Relaxed crystal structures

LiWCl6 (R3), relaxed in r2SCAN:
{"group": "R3", "cell": {"a": 6.255, "c": 17.639}, "sites": [["W", "3a", 0, 0, 0], ["Li", "3a", 0, 0, 0.3326], ["Cl", "9b", 0.2991, -0.0101, 0.077], ["Cl", "9b", 0.6927, -0.0058, 0.9231]]}

Li3InCl6 (C2/m), relaxed in r2SCAN:
{"group": "C2/m", "cell": {"a": 6.452, "b": 11.087, "c": 6.367, "beta": 110.95}, "sites": [["In", "2a", 0, 0, 0], ["Li", "4h", 0, 0.1574, 0.5], ["Li", "2d", 0.5, 0, 0.5], ["Cl", "4i", 0.2352, 0, 0.7591], ["Cl", "8j", 0.2413, 0.1572, 0.2669]]}

Li2CuCl4 (C2/m), relaxed in r2SCAN:
{"group": "C2/m", "cell": {"a": 7.352, "b": 9.906, "c": 3.691, "beta": 93.94}, "sites": [["Cu", "2a", 0, 0, 0], ["Li", "4f", 0.25, 0.25, 0.5], ["Cl", "4i", 0.2381, 0, 0.4356], ["Cl", "4g", 0, 0.2348, 0]]}

Li2TcCl6 (C2/m), relaxed in r2SCAN:
{"group": "C2/m", "cell": {"a": 6.246, "b": 10.804, "c": 6.357, "beta": 108.85}, "sites": [["Tc", "2a", 0, 0, 0], ["Li", "4g", 0, 0.3335, 0], ["Cl", "4i", 0.2375, 0, 0.7756], ["Cl", "8j", 0.2291, 0.1557, 0.226]]}

Li2ZrCl6 (C2/m), relaxed in r2SCAN:
{"group": "C2/m", "cell": {"a": 6.371, "b": 11.03, "c": 6.458, "beta": 109.1}, "sites": [["Zr", "2a", 0, 0, 0], ["Li", "4g", 0, 0.3332, 0], ["Cl", "4i", 0.2468, 0, 0.7725], ["Cl", "8j", 0.2364, 0.161, 0.2286]]}

Li2TcCl6 (R-3), relaxed in r2SCAN:
{"group": "R-3", "cell": {"a": 6.243, "c": 17.953}, "sites": [["Tc", "3a", 0, 0, 0], ["Li", "6c", 0, 0, 0.3327], ["Cl", "18f", 0.3103, -0.0017, 0.0755]]}

Li2TcCl6 (P-31c), relaxed in r2SCAN:
{"group": "P-31c", "cell": {"a": 6.215, "c": 11.437}, "sites": [["Tc", "2d", "2/3", "1/3", 0.25], ["Li", "2c", "1/3", "2/3", 0.25], ["Li", "2b", 0, 0, 0], ["Cl", "12i", 0.3584, 0.0189, 0.1309]]}

Li2TcCl6 (C2), relaxed in r2SCAN:
{"group": "C2", "cell": {"a": 6.341, "b": 10.747, "c": 6.239, "beta": 107.87}, "sites": [["Tc", "2a", 0, 0, 0], ["Li", "2a", 0, 0.3283, 0], ["Li", "2b", 0, 0.8461, 0.5], ["Cl", "4c", 0.2394, -0.0085, 0.7733], ["Cl", "4c", 0.2141, 0.1564, 0.2321], ["Cl", "4c", 0.2225, 0.8456, 0.236]]}

Li2GeCl6 (R-3), relaxed in r2SCAN:
{"group": "R-3", "cell": {"a": 6.2, "c": 17.979}, "sites": [["Ge", "3a", 0, 0, 0], ["Li", "6c", 0, 0, 0.3325], ["Cl", "18f", 0.3034, -0.0021, 0.0742]]}

GeCl4 (I-43m), relaxed in r2SCAN:
{"group": "I-43m", "cell": {"a": 7.235}, "sites": [["Ge", "2a", 0, 0, 0], ["Cl", "8c", 0.1689, 0.1689, 0.1689]]}

Li2SnCl6 (P-31c), relaxed in r2SCAN:
{"group": "P-31c", "cell": {"a": 6.315, "c": 11.624}, "sites": [["Sn", "2d", "2/3", "1/3", 0.25], ["Li", "2c", "1/3", "2/3", 0.25], ["Li", "2b", 0, 0, 0], ["Cl", "12i", 0.3522, 0.0105, 0.1292]]}
